Relaxed structures: P63mc GaN(10-10) on Pnma YScO3(110)

3 cells of GaN(10-10) on 1 of YScO3(110), with [0001] along [001]; the film is strained by +4.5% and +2.0% in the plane and −1.7% along its normal. The learned potential PET-MAD placed the film on the substrate, for up to three pairs of terminations. DFT then relaxed up to 6 Å on each side of the interface, with the rest of the substrate held and the rest of the film rigid, and the same atoms of each slab alone.

The interface (42 Ga, 42 N, 48 O, 16 Sc and 16 Y atoms), relaxed in r2SCAN+rVV10:
164
Lattice="5.4169 0 0 0 9.7409 0 0 0 50.4" pbc="T T F"
O 0.704 5.636 6.609
O 3.444 7.277 7.14
Y 2.659 5.24 7.175
O 3.901 3.228 7.319
Sc 5.254 6.801 7.858
Sc 2.573 2.067 8.138
O 1.339 0.5 8.358
O 1.793 3.787 8.828
Y 2.679 8.495 8.84
O 4.268 5.472 9.092
O 1.553 6.61 9.193
Y 5.088 3.46 9.253
O 4.783 8.318 9.354
O 3.813 1.438 9.561
Sc 0.12 0.326 10.117
Sc 2.597 5.182 10.291
O 1.699 8.982 10.851
O 0.749 2.133 11.008
Y 0.076 7.031 11.086
O 3.719 3.709 11.297
O 1.009 5.007 11.527
O 3.377 6.596 11.635
Y 2.847 1.656 11.668
O 4.395 9.485 11.918
Sc 0 3.511 12.526
Sc 2.708 8.382 12.526
O 1.025 7.305 13.107
O 2.006 0.429 13.419
Y 2.606 5.322 13.389
O 4.392 2.051 13.636
O 1.683 3.296 13.73
O 4.715 4.917 13.947
Y 5.314 0.025 13.978
O 3.734 7.782 14.26
Sc 2.708 1.835 14.84
Sc 0 6.705 14.84
O 1.683 5.629 15.421
Y 0.102 3.646 15.703
O 0.702 8.494 15.733
O 3.734 0.374 15.95
O 1.025 1.619 16.044
O 3.41 3.241 16.261
Y 2.811 8.089 16.292
O 4.392 6.106 16.574
Sc 0 0.159 17.154
Sc 2.708 5.029 17.154
O 1.025 3.952 17.735
Y 2.606 1.969 18.017
O 2.006 6.817 18.047
O 4.392 8.439 18.264
O 1.683 9.684 18.358
O 4.715 1.565 18.575
Y 5.314 6.413 18.606
O 3.734 4.43 18.888
Sc 0 3.353 19.468
Sc 2.708 8.223 19.468
O 1.673 2.249 20.062
Y 0.115 0.354 20.392
O 0.667 5.161 20.379
O 3.727 6.744 20.498
O 0.99 8.057 20.693
Y 2.805 4.71 20.847
O 3.418 9.599 20.966
O 4.385 2.74 21.134
Sc 5.34 6.608 21.723
Sc 2.772 1.646 21.87
O 1.064 0.636 22.531
O 2.018 3.414 22.536
O 4.234 5.109 22.818
Y 2.48 8.437 22.785
O 1.551 6.414 22.935
Y 5.346 3.04 23.138
O 4.636 8.032 23.356
O 4.002 1.306 23.58
Sc 2.401 4.899 23.901
Sc 5.296 9.674 24.343
O 0.704 4.358 24.688
Y 5.124 6.285 24.791
O 1.811 8.955 24.789
O 3.056 6.009 25.37
N 5.241 9.224 26.607
Ga 1.814 9.162 26.686
N 5.333 2.682 26.824
Ga 1.753 2.722 27.041
N 0.078 6.03 26.972
Ga 2.023 5.981 26.963
N 2.581 1.057 27.531
Ga 4.593 1.078 27.554
Ga 4.704 4.331 27.602
N 2.677 4.295 27.667
N 2.646 7.669 27.67
Ga 4.649 7.665 27.656
Ga 1.889 1.068 29.444
N 5.297 1.075 29.438
Ga 1.918 4.341 29.512
N 5.332 4.34 29.49
Ga 1.908 7.624 29.48
N 5.323 7.632 29.497
N 2.607 2.693 30.323
Ga 4.632 2.708 30.328
N 2.618 5.981 30.327
Ga 4.641 5.977 30.333
N 2.609 9.233 30.342
Ga 4.618 9.232 30.356
Ga 1.913 2.723 32.162
N 5.316 2.725 32.173
Ga 1.913 5.97 32.162
N 5.316 5.972 32.173
Ga 1.913 9.217 32.162
N 5.316 9.219 32.173
N 2.607 1.101 33.042
N 2.607 4.348 33.042
N 2.607 7.595 33.042
Ga 4.622 1.101 33.053
Ga 4.622 4.348 33.053
Ga 4.622 7.595 33.053
Ga 1.913 1.1 34.873
N 5.316 1.101 34.883
Ga 1.913 4.347 34.873
N 5.316 4.348 34.883
Ga 1.913 7.594 34.873
N 5.316 7.595 34.883
N 2.607 2.725 35.753
Ga 4.622 2.724 35.764
N 2.607 5.972 35.753
Ga 4.622 5.971 35.764
N 2.607 9.218 35.753
Ga 4.622 9.218 35.764
Ga 1.913 2.723 37.583
N 5.316 2.725 37.594
Ga 1.913 5.97 37.583
N 5.316 5.972 37.594
Ga 1.913 9.217 37.583
N 5.316 9.219 37.594
N 2.607 1.101 38.463
Ga 4.622 1.101 38.474
N 2.607 4.348 38.463
Ga 4.622 4.348 38.474
N 2.607 7.595 38.463
Ga 4.622 7.595 38.474
Ga 1.933 1.1 40.305
N 5.325 1.1 40.312
Ga 1.933 4.347 40.305
N 5.325 4.347 40.312
Ga 1.933 7.593 40.305
N 5.325 7.594 40.312
Ga 4.603 2.724 41.131
Ga 4.603 5.971 41.131
Ga 4.603 9.218 41.131
N 2.609 2.723 41.16
N 2.609 5.97 41.16
N 2.609 9.217 41.16
N 5.351 2.724 43.046
N 5.351 5.971 43.046
N 5.351 9.218 43.046
Ga 1.952 2.724 43.085
Ga 1.952 5.971 43.085
Ga 1.952 9.217 43.085
Ga 4.466 1.101 43.586
Ga 4.466 4.348 43.586
Ga 4.466 7.595 43.586
N 2.652 1.099 43.8
N 2.652 4.346 43.8
N 2.652 7.593 43.8

The strained slab of P63mc GaN(10-10) alone (42 Ga and 42 N atoms), relaxed in r2SCAN+rVV10:
84
Lattice="5.4169 0 0 0 9.7409 0 0 0 30.24" pbc="T T F"
N 5.358 2.728 6.651
N 5.358 5.975 6.651
N 5.358 9.222 6.651
Ga 1.755 2.728 6.847
Ga 1.755 5.975 6.847
Ga 1.755 9.222 6.847
N 2.641 1.105 7.393
Ga 4.659 1.105 7.351
N 2.641 4.352 7.393
Ga 4.659 4.352 7.351
N 2.641 7.599 7.393
Ga 4.659 7.599 7.351
Ga 1.893 1.104 9.3
N 5.315 1.105 9.281
Ga 1.893 4.352 9.3
N 5.315 4.351 9.281
Ga 1.892 7.598 9.3
N 5.314 7.599 9.282
N 2.613 2.728 10.127
Ga 4.64 2.728 10.131
N 2.614 5.976 10.128
Ga 4.641 5.975 10.131
N 2.614 9.222 10.128
Ga 4.641 9.223 10.131
Ga 1.912 2.727 11.964
N 5.314 2.729 11.975
Ga 1.912 5.974 11.964
N 5.314 5.976 11.975
Ga 1.912 9.221 11.964
N 5.314 9.223 11.975
N 2.606 1.105 12.844
N 2.606 4.352 12.844
N 2.606 7.599 12.844
Ga 4.62 1.105 12.855
Ga 4.62 4.352 12.855
Ga 4.62 7.599 12.855
Ga 1.912 1.104 14.675
N 5.314 1.105 14.685
Ga 1.912 4.351 14.675
N 5.314 4.352 14.685
Ga 1.912 7.598 14.675
N 5.314 7.599 14.685
N 2.606 2.728 15.555
Ga 4.62 2.728 15.566
N 2.606 5.976 15.555
Ga 4.62 5.975 15.566
N 2.606 9.222 15.555
Ga 4.62 9.222 15.566
Ga 1.912 2.727 17.385
N 5.314 2.729 17.396
Ga 1.912 5.974 17.385
N 5.314 5.976 17.396
Ga 1.912 9.221 17.385
N 5.314 9.223 17.396
N 2.606 1.105 18.265
Ga 4.62 1.105 18.276
N 2.606 4.352 18.265
Ga 4.62 4.352 18.276
N 2.606 7.599 18.265
Ga 4.62 7.599 18.276
Ga 1.932 1.104 20.107
N 5.324 1.104 20.114
Ga 1.932 4.351 20.107
N 5.324 4.351 20.114
Ga 1.932 7.598 20.107
N 5.324 7.598 20.114
Ga 4.602 2.728 20.933
Ga 4.602 5.975 20.933
Ga 4.602 9.222 20.933
N 2.607 2.727 20.962
N 2.607 5.974 20.962
N 2.607 9.221 20.962
N 5.349 2.728 22.848
N 5.349 5.975 22.848
N 5.349 9.222 22.848
Ga 1.951 2.728 22.887
Ga 1.951 5.974 22.887
Ga 1.951 9.221 22.887
Ga 4.464 1.105 23.389
Ga 4.464 4.352 23.389
Ga 4.464 7.599 23.389
N 2.65 1.103 23.602
N 2.65 4.35 23.602
N 2.65 7.597 23.602

The interface (42 Ga, 42 N, 48 O, 16 Sc and 16 Y atoms), relaxed in r2SCAN+rVV10:
164
Lattice="5.4169 0 0 0 9.7409 0 0 0 50.4" pbc="T T F"
Y 5.351 0.507 6.803
O 0.87 8.279 6.891
O 3.27 0.289 6.971
O 4.695 2.626 7.304
Sc 2.883 2.087 7.971
Sc 0.089 6.872 8.001
O 1.099 0.922 8.56
Y 2.494 8.783 8.679
O 2.053 3.748 8.757
O 4.571 5.413 9.085
O 1.664 6.723 9.136
O 4.662 8.279 9.197
Y 5.416 3.352 9.289
O 3.737 1.365 9.628
Sc 2.766 5.18 10.058
Sc 0 0.304 10.275
O 1.646 8.969 10.777
O 0.691 2.084 11.101
Y 0.113 6.918 11.062
O 3.753 3.736 11.279
O 1.099 4.944 11.389
O 3.413 6.603 11.585
Y 2.809 1.744 11.65
O 4.366 9.477 11.922
Sc 0 3.511 12.479
Sc 2.708 8.382 12.479
O 1.025 7.305 13.059
Y 2.606 5.322 13.341
O 2.006 0.429 13.372
O 4.392 2.051 13.589
O 1.683 3.296 13.683
Y 5.314 0.025 13.931
O 4.715 4.917 13.9
O 3.734 7.782 14.213
Sc 2.708 1.835 14.793
Sc 0 6.705 14.793
O 1.683 5.629 15.373
Y 0.102 3.646 15.655
O 0.702 8.494 15.686
O 3.734 0.374 15.903
O 1.025 1.619 15.997
O 3.41 3.241 16.214
Y 2.811 8.089 16.245
O 4.392 6.106 16.527
Sc 0 0.159 17.107
Sc 2.708 5.029 17.107
O 1.025 3.952 17.687
Y 2.606 1.969 17.969
O 2.006 6.817 18
O 4.392 8.439 18.217
O 1.683 9.684 18.311
O 4.715 1.565 18.528
Y 5.314 6.413 18.559
O 3.734 4.43 18.841
Sc 0 3.353 19.421
Sc 2.708 8.223 19.421
O 1.597 2.173 19.962
Y 0.072 0.28 20.248
O 0.764 5.156 20.335
O 3.87 6.801 20.469
O 1.089 8.061 20.698
O 3.405 9.606 20.849
Y 2.863 4.819 20.968
O 4.33 2.72 21.076
Sc 2.649 1.687 21.61
Sc 0.112 6.606 21.774
O 0.945 0.538 22.369
O 1.971 3.289 22.608
O 4.515 5.114 22.579
Y 2.526 8.525 22.664
O 1.971 6.372 22.931
Y 5.279 3.103 23.036
O 3.701 0.991 23.352
O 4.53 7.8 23.362
Sc 5.275 9.619 24.027
Sc 3.537 5.783 24.16
O 3.723 3.905 24.594
O 1.564 8.994 24.835
O 0.557 1.987 24.888
Y 2.741 2.078 24.899
N 4.146 5.858 26.494
N 4.301 9.118 26.513
Ga 0.836 9.009 26.602
Ga 0.432 2.451 26.711
Ga 0.577 5.805 26.83
N 3.994 2.476 26.865
N 1.381 4.141 27.329
Ga 3.544 7.507 27.315
Ga 3.421 4.204 27.37
N 1.513 7.373 27.423
N 1.483 0.9 27.463
Ga 3.502 0.808 27.579
N 4.186 7.421 29.235
Ga 0.78 0.893 29.291
Ga 0.741 4.152 29.272
N 4.152 4.201 29.259
Ga 0.777 7.419 29.284
N 4.201 0.885 29.387
N 1.468 2.546 30.13
Ga 3.493 2.555 30.139
N 1.466 5.777 30.126
Ga 3.491 5.808 30.137
N 1.489 9.016 30.151
Ga 3.499 9.002 30.176
Ga 0.78 2.538 31.973
N 4.182 2.539 31.983
Ga 0.78 5.784 31.973
N 4.182 5.786 31.983
Ga 0.78 9.031 31.973
N 4.182 9.033 31.983
N 1.474 0.915 32.853
Ga 3.488 0.915 32.864
N 1.474 4.162 32.853
Ga 3.488 4.162 32.864
N 1.474 7.409 32.853
Ga 3.488 7.409 32.864
Ga 0.78 0.914 34.683
N 4.182 0.916 34.694
Ga 0.78 4.161 34.683
N 4.182 4.163 34.694
Ga 0.78 7.408 34.683
N 4.182 7.41 34.694
N 1.474 2.539 35.563
Ga 3.488 2.538 35.574
N 1.474 5.786 35.563
Ga 3.488 5.785 35.574
N 1.474 9.033 35.563
Ga 3.488 9.032 35.574
Ga 0.78 2.538 37.394
N 4.182 2.539 37.404
Ga 0.78 5.784 37.394
N 4.182 5.786 37.404
Ga 0.78 9.031 37.394
N 4.182 9.033 37.404
N 1.474 0.915 38.274
Ga 3.488 0.915 38.285
N 1.474 4.162 38.274
Ga 3.488 4.162 38.285
N 1.474 7.409 38.274
Ga 3.488 7.409 38.285
Ga 0.799 0.914 40.115
N 4.191 0.914 40.122
Ga 0.799 4.161 40.115
N 4.191 4.161 40.122
Ga 0.799 7.408 40.115
N 4.191 7.408 40.122
Ga 3.469 2.538 40.941
Ga 3.469 5.785 40.941
Ga 3.469 9.032 40.941
N 1.475 2.537 40.971
N 1.475 5.784 40.971
N 1.475 9.031 40.971
Ga 0.819 2.538 42.895
N 4.217 2.538 42.856
Ga 0.819 5.785 42.895
N 4.217 5.785 42.856
Ga 0.819 9.032 42.895
N 4.217 9.032 42.856
Ga 3.332 0.915 43.397
Ga 3.332 4.162 43.397
Ga 3.332 7.409 43.397
N 1.518 0.914 43.61
N 1.518 4.16 43.61
N 1.518 7.407 43.61
